Relaxed point defects in GaAlN2 (P3m1)

Each is one defect in a periodic cell, named by the atoms that it adds and removes. Nearby atoms may have rearranged, and its site needn't be the most stable one. Unless it was free, the lattice is the bulk crystal's, which may come from another functional.

One interstitial N atom (Al16Ga16N33, charge -1), loosely relaxed in r2SCAN:
65
Lattice="1.5717 8.1668 -5.0931 1.5717 8.1668 5.0931 7.8585 -2.7223 -5.0931" pbc="T T T"
N 9.263 4.669 -8.382
Al 7.699 4.388 -7.595
Al 9.501 7.504 -7.592
N 7.858 -0.874 -5.803
N 4.711 4.543 -5.768
N 3.187 7.268 -5.796
N 6.298 7.273 -5.769
N 7.859 10.006 -5.758
N 6.274 1.816 -5.743
N 7.827 4.545 -5.732
N 9.431 7.323 -5.728
Ga 6.304 -0.003 -5.085
Ga 4.708 2.735 -5.094
Ga 7.859 2.72 -5.088
Ga 3.157 5.479 -5.065
Ga 6.266 5.467 -5.086
Ga 9.434 5.47 -5.149
Ga 4.724 8.18 -5.072
Ga 7.845 8.196 -5.08
Ga 6.286 10.9 -5.077
Ga 9.431 10.938 -5.068
N 2.188 8.73 -3.272
N 6.294 0.043 -3.118
N 4.73 2.724 -3.128
N 7.867 2.746 -3.128
N 3.232 5.39 -3.123
N 6.305 5.439 -3.131
N 4.829 8.147 -3.126
N 7.863 8.137 -3.129
N 9.341 10.763 -3.119
N 6.274 10.89 -3.118
N 3.225 11.065 -3.123
N 7.832 13.614 -3.119
Al 4.733 -0.897 -2.556
Al 1.586 4.583 -2.569
Al 7.877 4.562 -2.583
Al 3.171 7.266 -2.606
Al 9.453 7.284 -2.581
Al 4.683 9.971 -2.569
Al 6.256 12.712 -2.559
Al 3.158 1.835 -2.547
Al 6.29 1.851 -2.548
Al 4.755 4.522 -2.541
Al 6.325 7.234 -2.538
Al 7.805 9.921 -2.539
N 3.142 1.83 -0.655
N 4.726 4.544 -0.652
N 1.573 4.566 -0.679
N 7.849 4.563 -0.716
N 3.15 7.28 -0.696
N 4.706 9.998 -0.673
N 6.297 7.262 -0.645
N 3.15 12.757 -0.647
Ga 0.042 0.001 -0.023
Ga 1.562 2.741 0.013
Ga 6.304 5.445 0.006
Ga 3.146 5.47 -0.025
Ga 4.717 8.182 -0.018
Ga 3.162 10.935 0.014
N 3.169 5.509 1.942
N 1.595 8.188 1.929
N 4.745 8.196 1.95
N 3.172 10.911 1.964
Al 3.176 7.301 2.517
Al 1.614 4.646 2.555

One interstitial N atom (Al16Ga16N33, charge -3), loosely relaxed in r2SCAN:
65
Lattice="1.5717 8.1668 -5.0931 1.5717 8.1668 5.0931 7.8585 -2.7223 -5.0931" pbc="T T T"
N 9.12 5.271 -8.1
Al 9.593 7.177 -7.781
Al 7.678 4.435 -7.561
N 7.853 -0.871 -5.833
N 6.272 1.804 -5.773
N 4.699 4.532 -5.772
N 3.172 7.238 -5.834
N 6.282 7.266 -5.775
N 9.463 7.253 -5.826
N 7.886 9.989 -5.772
N 7.8 4.503 -5.689
Ga 9.426 5.443 -5.172
Ga 6.334 -0.006 -5.081
Ga 7.865 2.687 -5.077
Ga 3.161 5.491 -5.083
Ga 6.26 5.47 -5.076
Ga 7.88 8.144 -5.149
Ga 9.427 10.931 -5.058
Ga 1.672 8.226 -4.954
Ga 4.66 8.23 -4.956
N 3.149 9.074 -3.798
N 4.755 2.746 -3.164
N 7.951 8.134 -3.177
N 6.248 10.868 -3.161
N 6.336 -0.006 -3.134
N 7.849 2.789 -3.119
N 6.34 5.403 -3.118
N 3.162 5.495 -3.135
N 9.359 10.821 -3.106
N 7.762 13.585 -3.105
N 5.043 8.011 -3.002
N 3.165 11.245 -3.007
Al 3.154 7.444 -2.687
Al 4.568 9.895 -2.695
Al 4.741 -0.913 -2.567
Al 3.186 1.841 -2.593
Al 6.327 1.813 -2.566
Al 1.58 4.564 -2.568
Al 4.732 4.575 -2.567
Al 9.51 7.28 -2.591
Al 7.798 9.918 -2.577
Al 6.201 12.684 -2.576
Al 7.905 4.564 -2.546
Al 6.479 7.165 -2.485
N 3.201 1.849 -0.741
N 1.575 4.53 -0.683
N 4.734 4.557 -0.679
N 7.899 4.561 -0.66
N 3.154 7.292 -0.734
N 4.709 9.979 -0.736
N 6.356 7.223 -0.603
N 3.146 12.782 -0.605
Ga 3.134 5.476 -0.057
Ga 4.744 8.166 -0.084
Ga 3.156 10.915 -0.083
Ga 4.723 2.727 -0.029
Ga 6.321 5.421 0.036
Ga 6.268 10.879 -0.041
Ga 1.597 2.645 0.131
N 3.159 5.54 1.916
N 1.609 8.189 1.919
N 4.767 8.203 1.906
N 3.201 10.918 1.907
Al 3.2 7.318 2.501
Al 1.584 4.747 2.605

One interstitial N atom (Al16Ga16N33, charge +2, atomic moments summing to 0.7 μB), loosely relaxed in r2SCAN:
65
Lattice="1.5717 8.1668 -5.0931 1.5717 8.1668 5.0931 7.8585 -2.7223 -5.0931" pbc="T T T"
N 9.086 5.078 -8.528
Al 7.536 4.368 -7.576
Al 9.485 7.59 -7.503
N 7.88 -0.883 -5.777
N 6.29 1.813 -5.753
N 7.862 4.548 -5.77
N 4.716 4.555 -5.762
N 3.19 7.266 -5.791
N 6.306 7.27 -5.763
N 7.864 9.99 -5.766
N 9.45 7.305 -5.688
Ga 6.302 0.002 -5.084
Ga 4.726 2.741 -5.098
Ga 7.861 2.711 -5.089
Ga 3.153 5.463 -5.087
Ga 6.274 5.472 -5.091
Ga 4.752 8.195 -5.107
Ga 7.844 8.195 -5.071
Ga 9.43 10.876 -5.098
N 6.312 0.012 -3.117
N 4.722 2.733 -3.139
N 7.857 2.72 -3.141
N 3.167 5.474 -3.12
N 6.283 5.456 -3.144
N 4.826 8.189 -3.139
N 7.885 8.165 -3.128
N 9.396 10.837 -3.129
N 6.304 10.909 -3.127
N 3.195 10.963 -3.129
N 7.794 13.627 -3.141
N 2.045 8.473 -2.858
Al 6.271 1.846 -2.559
Al 4.731 4.521 -2.562
Al 7.827 4.525 -2.628
Al 6.36 7.256 -2.552
Al 9.464 7.309 -2.598
Al 4.75 10.007 -2.552
Al 6.235 12.715 -2.554
Al 4.731 -0.896 -2.547
Al 3.165 1.834 -2.546
Al 1.585 4.558 -2.547
Al 7.829 9.943 -2.545
Al 3.469 7.169 -2.446
N 3.162 1.835 -0.656
N 7.81 4.515 -0.729
N 1.573 4.555 -0.668
N 4.712 4.552 -0.677
N 6.306 7.267 -0.659
N 4.727 10 -0.67
N 3.158 12.731 -0.661
N 3.173 7.276 -0.63
Ga 9.421 5.428 -0.491
Ga 1.6 2.743 -0.007
Ga 4.733 2.744 0.003
Ga 3.141 5.436 0.002
Ga 6.268 5.457 -0.015
Ga 1.577 8.184 0.002
Ga 4.76 8.21 0.02
Ga 3.198 10.927 0.036
N 3.145 5.476 1.948
N 1.584 8.176 1.991
N 4.753 8.193 1.961
N 3.18 10.918 1.975
Al 1.596 4.607 2.539
Al 3.202 7.271 2.486

One interstitial N atom (Al16Ga16N33, charge -2, atomic moments summing to 0.8 μB), loosely relaxed in r2SCAN:
65
Lattice="1.5717 8.1668 -5.0931 1.5717 8.1668 5.0931 7.8585 -2.7223 -5.0931" pbc="T T T"
N 9.148 5.352 -8.156
Al 9.527 7.216 -7.716
Al 7.707 4.473 -7.594
N 7.886 -0.891 -5.775
N 6.281 1.805 -5.771
N 4.705 4.535 -5.772
N 3.169 7.243 -5.82
N 6.298 7.262 -5.783
N 9.455 7.258 -5.797
N 7.879 9.989 -5.768
N 7.82 4.516 -5.718
Ga 6.335 -0.002 -5.073
Ga 7.865 2.702 -5.086
Ga 9.427 5.447 -5.142
Ga 3.157 5.478 -5.091
Ga 6.271 5.462 -5.084
Ga 7.878 8.156 -5.129
Ga 9.429 10.921 -5.072
Ga 1.648 8.192 -4.997
Ga 4.706 8.2 -5.03
N 3.33 9.004 -3.7
N 4.741 2.749 -3.165
N 7.95 8.142 -3.152
N 6.247 10.874 -3.154
N 6.311 0.005 -3.127
N 7.838 2.788 -3.129
N 6.337 5.405 -3.127
N 3.148 5.491 -3.139
N 9.375 10.849 -3.116
N 3.084 11.197 -3.064
N 7.768 13.596 -3.119
N 5.019 7.982 -3.049
Al 3.136 7.398 -2.651
Al 4.599 9.937 -2.657
Al 4.73 -0.908 -2.574
Al 3.181 1.84 -2.593
Al 6.31 1.823 -2.567
Al 1.575 4.563 -2.57
Al 4.726 4.576 -2.573
Al 7.895 4.557 -2.551
Al 9.508 7.273 -2.56
Al 7.814 9.939 -2.571
Al 6.215 12.694 -2.574
Al 6.475 7.165 -2.497
N 3.197 1.845 -0.735
N 1.577 4.54 -0.688
N 4.73 4.558 -0.684
N 7.89 4.554 -0.667
N 3.149 7.292 -0.721
N 4.707 9.983 -0.728
N 6.354 7.234 -0.621
N 3.146 12.761 -0.629
Ga 3.138 5.473 -0.05
Ga 4.742 8.167 -0.074
Ga 3.152 10.911 -0.055
Ga 4.724 2.732 -0.027
Ga 6.313 5.427 0.022
Ga 6.276 10.882 -0.038
Ga 1.617 2.688 0.089
N 3.144 5.513 1.923
N 1.602 8.188 1.937
N 4.749 8.197 1.912
N 3.189 10.914 1.924
Al 3.185 7.301 2.505
Al 1.559 4.712 2.581

One interstitial Ga atom (Al16Ga17N32, charge +3), loosely relaxed in r2SCAN:
65
Lattice="1.5717 8.1668 -5.0931 1.5717 8.1668 5.0931 7.8585 -2.7223 -5.0931" pbc="T T T"
Al 9.248 7.371 -7.795
Al 7.862 4.537 -7.604
Al 6.262 7.263 -7.594
N 6.271 1.821 -5.767
N 4.714 4.518 -5.767
N 9.479 7.223 -5.786
N 7.889 9.971 -5.756
N 7.856 -0.9 -5.7
N 7.828 4.518 -5.727
N 3.15 7.251 -5.699
N 6.294 7.257 -5.709
Ga 4.73 2.73 -5.081
Ga 7.839 2.705 -5.063
Ga 6.264 5.433 -5.063
Ga 1.579 8.169 -5.086
Ga 4.718 8.176 -5.09
Ga 7.847 8.181 -5.069
Ga 9.436 10.903 -5.064
Ga 9.308 5.372 -4.952
N 6.178 0.06 -3.162
N 3.143 5.316 -3.163
N 6.406 10.956 -3.174
N 4.695 2.709 -3.129
N 7.853 2.712 -3.107
N 6.277 5.443 -3.107
N 9.413 5.433 -3.056
N 1.635 8.201 -3.057
N 4.672 8.198 -3.069
N 7.864 8.169 -3.118
N 3.151 10.834 -3.068
N 9.479 10.903 -3.104
N 7.897 13.644 -3.104
Al 3.152 7.043 -2.706
Al 4.911 10.093 -2.695
Al 7.916 9.997 -2.554
Al 6.331 12.744 -2.554
Al 3.144 1.814 -2.509
Al 6.269 1.841 -2.547
Al 1.563 4.511 -2.501
Al 4.731 4.506 -2.547
Al 7.834 4.521 -2.503
Al 6.294 7.248 -2.532
Al 9.412 7.25 -2.501
Al 3.139 12.715 -2.532
Ga 3.138 9.069 -1.571
N 4.723 4.566 -0.663
N 6.296 7.244 -0.657
N 3.138 7.317 -0.693
N 4.658 9.948 -0.694
N 3.136 12.717 -0.658
N 3.164 1.826 -0.615
N 1.575 4.541 -0.616
N 7.869 4.542 -0.617
Ga 1.582 2.717 0.005
Ga 4.765 2.749 -0.039
Ga 3.151 5.427 0.023
Ga 6.303 5.44 0.029
Ga 7.835 8.189 -0.034
Ga 4.724 13.576 -0.034
Ga 4.82 8.095 0.136
Ga 3.135 11.014 0.136
N 3.151 5.447 1.975
N 4.692 8.16 2.032
N 3.127 10.869 2.032
Al 3.127 7.247 2.592

One interstitial Ga atom (Al16Ga17N32, charge +1), loosely relaxed in r2SCAN:
65
Lattice="1.5717 8.1668 -5.0931 1.5717 8.1668 5.0931 7.8585 -2.7223 -5.0931" pbc="T T T"
Al 7.872 4.546 -7.646
Al 9.343 7.323 -7.476
N 6.321 1.82 -5.778
N 7.846 4.528 -5.764
N 4.736 4.565 -5.778
N 6.284 7.266 -5.798
N 7.882 9.995 -5.755
N 9.372 7.253 -5.639
Ga 4.673 8.221 -5.573
Ga 6.295 0.02 -5.099
Ga 7.885 2.707 -5.093
Ga 4.837 2.793 -5.068
Ga 3.165 5.443 -5.097
Ga 9.391 5.42 -5.071
Ga 6.289 5.472 -5.093
Ga 7.794 8.209 -5.072
Ga 9.437 10.9 -5.092
Ga 3.359 9.214 -3.861
N 4.823 2.786 -3.171
N 6.299 0.025 -3.127
N 7.897 2.71 -3.133
N 3.172 5.444 -3.126
N 9.406 5.429 -3.145
N 6.296 5.485 -3.134
N 1.639 8.208 -3.099
N 7.81 8.207 -3.148
N 6.315 10.907 -3.113
N 9.452 10.921 -3.139
N 7.896 13.616 -3.14
Al 3.219 1.856 -2.816
N 4.684 8.235 -2.781
N 3.185 10.83 -2.757
Al 9.367 7.255 -2.673
Al 4.739 -0.914 -2.603
Al 7.847 4.531 -2.572
Al 1.578 4.562 -2.604
Al 7.893 10.001 -2.565
Al 6.32 12.727 -2.565
Al 6.315 1.841 -2.546
Al 4.752 4.551 -2.546
Al 6.286 7.285 -2.518
Al 3.163 12.693 -2.514
Al 3.154 7.157 -2.391
Al 4.881 10.077 -2.232
N 3.313 1.906 -0.971
N 9.32 7.253 -0.812
N 4.66 15.341 -0.803
N 1.578 4.528 -0.705
N 7.836 4.525 -0.685
N 4.737 4.552 -0.662
N 3.11 7.214 -0.553
N 6.307 7.256 -0.631
N 3.151 12.727 -0.625
Ga 1.596 2.652 -0.497
N 4.776 10.015 -0.403
Ga 9.406 5.433 -0.149
Ga 4.735 2.735 -0.014
Ga 3.146 5.37 0.022
Ga 6.299 5.448 -0.001
Ga 4.721 8.123 -0.002
Ga 3.111 10.917 -0.005
N 3.151 5.385 1.947
N 4.717 8.135 1.966
N 3.119 10.906 1.968
Al 3.11 7.209 2.427

One interstitial Ga atom (Al16Ga17N32, charge +2, atomic moments summing to 0.8 μB), loosely relaxed in r2SCAN:
65
Lattice="1.5717 8.1668 -5.0931 1.5717 8.1668 5.0931 7.8585 -2.7223 -5.0931" pbc="T T T"
Al 7.862 4.544 -7.652
Al 9.312 7.348 -7.467
N 7.787 -0.895 -5.85
N 6.314 1.827 -5.765
N 4.742 4.549 -5.768
N 7.875 4.538 -5.77
N 3.147 7.216 -5.813
N 6.347 7.234 -5.796
N 7.872 9.984 -5.76
N 9.421 7.268 -5.642
Ga 4.79 8.124 -5.325
Ga 7.87 2.73 -5.095
Ga 4.784 2.759 -5.066
Ga 3.169 5.427 -5.104
Ga 6.309 5.438 -5.098
Ga 9.424 5.429 -5.071
Ga 7.841 8.202 -5.062
Ga 6.325 10.911 -5.088
Ga 9.435 10.88 -5.103
Ga 3.169 9.185 -3.906
N 6.28 0.027 -3.133
N 4.76 2.748 -3.135
N 7.881 2.711 -3.141
N 3.171 5.433 -3.141
N 9.423 5.43 -3.122
N 6.289 5.469 -3.142
N 1.627 8.213 -3.09
N 4.684 8.217 -3.074
N 7.83 8.199 -3.133
N 6.334 10.918 -3.12
N 9.453 10.918 -3.15
N 7.891 13.622 -3.15
N 3.16 10.847 -2.944
Al 4.733 -0.913 -2.592
Al 3.195 1.824 -2.646
Al 6.3 1.838 -2.552
Al 4.74 4.538 -2.552
Al 7.841 4.525 -2.59
Al 1.582 4.573 -2.61
Al 9.395 7.259 -2.643
Al 7.897 10.004 -2.554
Al 6.322 12.73 -2.556
Al 6.299 7.267 -2.549
Al 3.157 12.713 -2.539
Al 3.158 7.14 -2.428
Al 4.869 10.076 -2.365
N 3.235 1.836 -0.757
N 4.721 4.545 -0.668
N 7.812 4.51 -0.702
N 1.587 4.596 -0.714
N 6.285 7.269 -0.667
N 3.156 12.707 -0.65
N 3.152 7.251 -0.597
N 4.761 9.998 -0.541
Ga 1.578 2.774 -0.41
Ga 9.363 5.4 -0.203
Ga 3.165 5.422 0.025
Ga 6.279 5.455 -0.011
Ga 4.731 8.16 0.025
Ga 7.846 8.193 -0.007
Ga 3.158 10.906 0.024
N 3.155 5.417 1.961
N 4.726 8.156 1.978
N 3.149 10.9 2
Al 3.143 7.237 2.483

One interstitial Al atom (Al17Ga16N32, charge +3), loosely relaxed in r2SCAN:
65
Lattice="1.5717 8.1668 -5.0931 1.5717 8.1668 5.0931 7.8585 -2.7223 -5.0931" pbc="T T T"
Al 9.245 7.368 -7.837
Al 7.868 4.543 -7.642
N 9.51 7.206 -5.852
N 6.263 1.82 -5.81
N 4.708 4.513 -5.809
N 7.83 4.52 -5.764
N 7.891 9.971 -5.798
N 7.857 -0.898 -5.733
N 3.151 7.252 -5.732
N 6.292 7.256 -5.745
Ga 7.831 2.706 -5.105
Ga 6.259 5.428 -5.105
Ga 4.718 8.177 -5.112
Ga 7.862 8.172 -5.119
Ga 9.437 10.905 -5.104
Ga 9.315 5.378 -5
N 6.175 0.06 -3.199
N 4.687 2.705 -3.174
N 3.141 5.318 -3.198
N 7.865 8.167 -3.162
N 6.408 10.958 -3.216
N 7.851 2.711 -3.148
N 6.273 5.443 -3.148
N 9.413 5.434 -3.1
N 1.653 8.213 -3.073
N 4.649 8.212 -3.078
N 3.15 10.807 -3.078
N 9.479 10.907 -3.144
N 7.898 13.644 -3.143
Al 3.146 7.045 -2.74
Al 4.912 10.094 -2.746
Al 6.266 1.843 -2.59
Al 4.729 4.504 -2.589
Al 6.289 7.251 -2.572
Al 7.918 9.997 -2.598
Al 6.329 12.746 -2.598
Al 4.687 -0.904 -2.539
Al 3.139 1.811 -2.543
Al 1.561 4.51 -2.539
Al 7.835 4.523 -2.543
Al 9.411 7.248 -2.537
Al 3.146 9.076 -1.591
N 3.138 7.354 -0.758
N 4.627 9.93 -0.758
N 1.573 4.543 -0.652
N 7.874 4.546 -0.654
N 4.722 4.569 -0.704
N 6.295 7.246 -0.696
N 3.137 12.716 -0.695
N 3.162 1.825 -0.647
Ga 4.765 2.75 -0.082
Ga 7.833 8.191 -0.07
Ga 4.724 13.577 -0.07
Ga 1.582 2.719 -0.02
Ga 3.15 5.443 -0.025
Ga 6.305 5.442 -0.011
Ga 6.279 10.884 -0.04
Ga 4.815 8.099 0.091
Ga 3.135 11.008 0.091
N 3.147 5.448 1.932
N 4.688 8.16 1.989
N 3.125 10.869 1.989
Al 1.565 4.541 2.521
Al 3.124 7.247 2.557
Ga 1.582 8.173 5.078

One interstitial Al atom (Al17Ga16N32, charge +2, atomic moments summing to 0.7 μB), loosely relaxed in r2SCAN:
65
Lattice="1.5717 8.1668 -5.0931 1.5717 8.1668 5.0931 7.8585 -2.7223 -5.0931" pbc="T T T"
Al 9.244 7.37 -7.833
Al 7.87 4.543 -7.64
N 9.507 7.208 -5.855
N 6.266 1.822 -5.811
N 4.712 4.514 -5.81
N 7.828 4.519 -5.764
N 7.892 9.97 -5.798
N 7.856 -0.9 -5.734
N 3.149 7.253 -5.734
N 6.295 7.256 -5.75
Ga 7.835 2.704 -5.106
Ga 6.26 5.432 -5.106
Ga 4.719 8.174 -5.116
Ga 7.865 8.17 -5.119
Ga 9.436 10.904 -5.105
Ga 9.317 5.378 -5
N 6.173 0.063 -3.201
N 4.688 2.706 -3.17
N 3.142 5.314 -3.201
N 7.862 8.167 -3.155
N 6.408 10.958 -3.219
N 7.852 2.71 -3.148
N 6.274 5.444 -3.148
N 9.411 5.433 -3.097
N 1.652 8.212 -3.073
N 4.65 8.21 -3.084
N 3.148 10.809 -3.083
N 9.479 10.907 -3.144
N 7.899 13.643 -3.143
Al 3.147 7.043 -2.739
Al 4.912 10.094 -2.742
Al 6.266 1.845 -2.585
Al 4.731 4.503 -2.585
Al 6.285 7.252 -2.571
Al 7.917 9.996 -2.595
Al 6.328 12.746 -2.595
Al 4.687 -0.905 -2.538
Al 3.14 1.812 -2.541
Al 1.561 4.511 -2.538
Al 7.832 4.521 -2.541
Al 9.41 7.249 -2.534
Al 3.143 9.074 -1.579
N 3.138 7.351 -0.762
N 4.631 9.932 -0.765
N 1.574 4.544 -0.656
N 7.87 4.543 -0.658
N 4.722 4.57 -0.705
N 6.295 7.245 -0.697
N 3.136 12.718 -0.696
N 3.161 1.825 -0.649
Ga 4.766 2.751 -0.086
Ga 7.834 8.192 -0.073
Ga 4.725 13.576 -0.073
Ga 1.58 2.721 -0.023
Ga 3.15 5.447 -0.025
Ga 6.303 5.441 -0.012
Ga 6.277 10.883 -0.04
Ga 4.813 8.101 0.09
Ga 3.137 11.006 0.09
N 3.146 5.446 1.938
N 4.689 8.16 1.993
N 3.125 10.869 1.993
Al 1.565 4.538 2.522
Al 3.125 7.246 2.56
Ga 1.579 8.17 5.077

N in place of one Ga atom (Al16Ga15N33, charge +2), loosely relaxed in r2SCAN:
64
Lattice="1.5717 8.1668 -5.0931 1.5717 8.1668 5.0931 7.8585 -2.7223 -5.0931" pbc="T T T"
N 9.42 5.444 -8.592
Al 7.819 4.518 -7.717
Al 9.415 7.298 -7.72
N 7.855 4.538 -5.821
N 9.4 7.233 -5.826
N 6.313 1.77 -5.734
N 4.686 4.588 -5.734
N 6.219 7.283 -5.724
N 7.901 10.036 -5.734
N 7.847 -1.277 -5.631
N 2.815 7.44 -5.631
Ga 4.711 2.724 -5.079
Ga 7.864 2.729 -5.082
Ga 9.411 5.436 -5.134
Ga 6.292 5.451 -5.082
Ga 4.665 8.224 -5.054
Ga 7.855 8.18 -5.093
Ga 6.307 10.904 -5.059
Ga 9.496 10.894 -5.052
N 9.422 5.442 -3.19
N 6.259 0.013 -3.109
N 4.711 2.724 -3.118
N 7.864 2.757 -3.092
N 3.138 5.421 -3.11
N 6.317 5.438 -3.092
N 7.875 8.149 -3.1
N 4.713 8.175 -3.12
N 3.145 10.888 -3.119
N 6.29 10.895 -3.092
N 9.438 10.879 -3.117
N 7.85 13.629 -3.116
Al 3.141 1.817 -2.552
Al 7.911 4.57 -2.558
Al 3.165 7.234 -2.629
Al 9.42 7.191 -2.56
Al 4.683 -0.896 -2.525
Al 6.286 1.841 -2.541
Al 1.562 4.509 -2.526
Al 4.734 4.53 -2.541
Al 6.285 7.262 -2.549
Al 4.718 9.987 -2.52
Al 7.862 9.969 -2.538
Al 6.274 12.72 -2.538
N 3.163 1.829 -0.66
N 3.103 7.252 -0.734
N 6.263 7.274 -0.659
N 3.141 12.682 -0.659
N 1.556 4.472 -0.632
N 4.78 4.552 -0.642
N 4.703 9.979 -0.633
N 8.18 4.727 -0.533
Ga 1.595 2.656 0.04
Ga 3.15 5.44 -0.002
N 9.414 5.442 -0.016
Ga 6.32 5.505 0.042
Ga 7.816 8.125 0.045
Ga 4.67 8.159 0.007
Ga 3.11 10.86 0.008
Ga 4.653 13.604 0.044
N 3.133 5.473 1.991
N 4.671 8.156 2
N 3.109 10.862 2.001
Al 1.569 4.54 2.544
Al 3.077 7.289 2.532

N in place of one Ga atom (Al16Ga15N33, charge -2), loosely relaxed in r2SCAN:
64
Lattice="1.5717 8.1668 -5.0931 1.5717 8.1668 5.0931 7.8585 -2.7223 -5.0931" pbc="T T T"
N 9.381 5.421 -7.691
Al 7.826 4.523 -7.622
Al 9.43 7.226 -7.613
N 7.983 -1.069 -5.857
N 3.062 7.458 -5.854
N 6.281 1.725 -5.754
N 4.63 4.583 -5.753
N 6.26 7.263 -5.759
N 7.841 9.953 -5.764
N 7.727 4.465 -5.716
N 9.427 7.335 -5.709
Ga 9.387 5.424 -5.314
Ga 7.832 2.674 -5.082
Ga 6.228 5.451 -5.081
Ga 4.662 8.235 -5.1
Ga 7.835 8.167 -5.081
N 2.337 8.617 -5.065
Ga 9.41 10.942 -5.116
N 9.388 5.424 -3.263
N 4.728 2.734 -3.151
N 6.296 -0.029 -3.148
N 7.848 2.692 -3.139
N 3.12 5.474 -3.148
N 6.252 5.458 -3.139
N 4.712 8.166 -3.128
N 7.852 8.15 -3.112
N 3.137 10.893 -3.127
N 6.284 10.892 -3.116
N 9.404 10.871 -3.129
N 7.825 13.604 -3.129
Al 4.711 -0.92 -2.557
Al 3.161 1.829 -2.569
Al 6.289 1.798 -2.561
Al 1.555 4.546 -2.557
Al 7.846 4.534 -2.554
Al 4.698 4.554 -2.56
Al 6.274 7.248 -2.551
Al 9.443 7.193 -2.644
Al 4.7 9.977 -2.56
Al 3.11 7.283 -2.52
Al 7.856 9.958 -2.549
Al 6.26 12.72 -2.548
N 3.212 1.858 -0.7
N 1.558 4.517 -0.666
N 4.679 4.545 -0.67
N 7.731 4.467 -0.746
N 6.289 7.24 -0.669
N 4.71 9.983 -0.673
N 3.123 12.723 -0.669
N 3.203 7.225 -0.616
Ga 1.599 2.645 -0.007
Ga 4.748 2.747 -0.009
Ga 3.127 5.43 0.014
Ga 6.32 5.408 -0.022
Ga 7.926 8.013 -0.026
Ga 4.74 8.162 0.002
Ga 3.148 10.92 0.002
Ga 6.287 10.893 -0.02
Ga 4.61 13.754 -0.025
N 3.122 5.454 1.982
N 4.726 8.185 1.954
N 3.162 10.895 1.954
Al 1.551 4.538 2.543
Al 3.088 7.31 2.451

N in place of one Ga atom (Al16Ga15N33, charge -4), loosely relaxed in r2SCAN:
64
Lattice="1.5717 8.1668 -5.0931 1.5717 8.1668 5.0931 7.8585 -2.7223 -5.0931" pbc="T T T"
N 8.65 5.882 -8.574
Al 7.804 4.584 -7.676
Al 9.352 7.267 -7.689
N 7.888 -0.694 -5.922
N 6.257 1.816 -5.786
N 4.677 4.5 -5.76
N 7.774 4.516 -5.764
N 3.247 7.203 -5.827
N 6.312 7.247 -5.792
N 9.419 7.324 -5.779
N 7.843 9.971 -5.752
Ga 6.375 -0.062 -5.088
Ga 7.844 2.704 -5.139
Ga 6.244 5.444 -5.122
Ga 4.682 8.138 -5.143
Ga 7.848 8.167 -5.119
Ga 9.439 10.945 -5.127
N 7.858 2.713 -3.188
N 3.199 5.382 -3.153
N 6.283 5.462 -3.17
N 4.81 8.145 -3.154
N 7.869 8.175 -3.176
N 3.127 10.872 -3.153
N 6.222 0.156 -3.141
N 4.714 2.745 -3.139
N 6.255 10.866 -3.131
N 9.425 10.894 -3.147
N 7.673 13.584 -3.135
Al 4.756 -0.935 -2.587
Al 3.156 1.822 -2.561
Al 7.891 4.549 -2.606
Al 1.587 4.559 -2.57
Al 6.354 7.25 -2.556
Al 9.455 7.252 -2.601
Al 4.683 9.939 -2.578
Al 7.861 9.972 -2.569
Al 6.282 1.882 -2.543
Al 4.753 4.526 -2.546
Al 3.338 7.148 -2.522
N 1.818 7.992 -2.531
Al 6.199 12.684 -2.543
N 7.673 4.41 -0.838
N 3.16 1.819 -0.675
N 4.707 4.524 -0.668
N 1.598 4.572 -0.687
N 6.335 7.246 -0.666
N 4.712 9.957 -0.687
N 3.135 12.694 -0.687
N 3.294 7.19 -0.617
Ga 1.612 8.138 -0.272
Ga 1.538 2.693 -0.047
Ga 4.722 2.726 -0.005
Ga 3.165 5.418 0.024
Ga 6.379 5.41 0.01
Ga 4.785 8.148 0.029
Ga 3.142 10.89 -0.031
Ga 6.285 10.874 -0.012
Ga 4.689 13.668 -0.033
N 1.587 8.174 1.836
N 3.185 10.906 1.912
N 3.079 5.419 1.964
N 4.733 8.187 1.966
Al 1.531 4.522 2.517
Al 3.118 7.272 2.545

N in place of one Ga atom (Al16Ga15N33, charge +1, atomic moments summing to 0.7 μB), loosely relaxed in r2SCAN:
64
Lattice="1.5717 8.1668 -5.0931 1.5717 8.1668 5.0931 7.8585 -2.7223 -5.0931" pbc="T T T"
N 9.423 5.445 -8.053
Al 7.865 4.544 -7.629
Al 9.418 7.244 -7.627
Al 6.271 7.261 -7.627
N 6.31 1.754 -5.734
N 7.813 4.515 -5.736
N 4.67 4.593 -5.733
N 6.21 7.287 -5.73
N 9.401 7.287 -5.734
N 7.899 10.048 -5.738
Ga 9.413 5.439 -5.175
Ga 4.712 2.724 -5.083
Ga 7.858 2.708 -5.072
Ga 6.27 5.457 -5.072
Ga 4.628 8.21 -5.063
Ga 7.835 8.2 -5.081
Ga 6.302 10.902 -5.059
Ga 9.498 10.934 -5.065
N 9.425 5.445 -3.229
N 6.28 0 -3.107
N 4.715 2.726 -3.118
N 7.862 2.737 -3.099
N 3.137 5.445 -3.108
N 6.298 5.446 -3.099
N 4.695 8.164 -3.119
N 7.856 8.165 -3.105
N 3.127 10.879 -3.119
N 6.284 10.891 -3.091
N 9.431 10.898 -3.119
N 7.864 13.613 -3.118
Al 7.901 4.566 -2.628
Al 9.419 7.207 -2.632
Al 6.274 7.265 -2.55
Al 3.144 1.819 -2.546
Al 6.29 1.828 -2.544
Al 1.562 4.529 -2.534
Al 4.724 4.54 -2.544
Al 3.12 7.262 -2.534
Al 4.703 9.979 -2.532
Al 7.863 9.978 -2.538
Al 6.282 12.716 -2.538
N 3.158 1.827 -0.655
N 8.185 4.73 -0.674
N 9.422 6.883 -0.676
N 6.279 7.266 -0.66
N 3.142 12.699 -0.661
N 4.383 15.614 -0.676
N 1.554 4.462 -0.637
N 4.789 4.544 -0.645
N 3.149 7.225 -0.641
N 4.705 9.979 -0.641
N 9.42 5.444 -0.317
Ga 1.562 2.63 0.03
Ga 3.157 5.413 0.012
Ga 6.356 5.487 0.029
Ga 7.851 8.09 0.037
Ga 4.702 8.16 0.021
Ga 3.128 10.887 0.02
Ga 4.641 13.65 0.036
N 3.137 5.449 1.987
N 4.696 8.163 1.997
N 3.127 10.88 1.997
Al 1.566 4.53 2.542
Al 3.089 7.282 2.462
